Relaxed crystal structures

MnRhTe (F-43m), relaxed in PBE:
{"group": "F-43m", "cell": {"a": 6.153}, "sites": [["Mn", "4a", 0, 0, 0], ["Te", "4b", 0.5, 0.5, 0.5], ["Rh", "4c", 0.25, 0.25, 0.25]]}

MnRhP (P-62m), relaxed in PBE:
{"group": "P-62m", "cell": {"a": 6.218, "c": 3.562}, "sites": [["Mn", "3g", 0.5995, 0, 0.5], ["Rh", "3f", 0.2652, 0, 0], ["P", "2c", "1/3", "2/3", 0], ["P", "1b", 0, 0, 0.5]]}
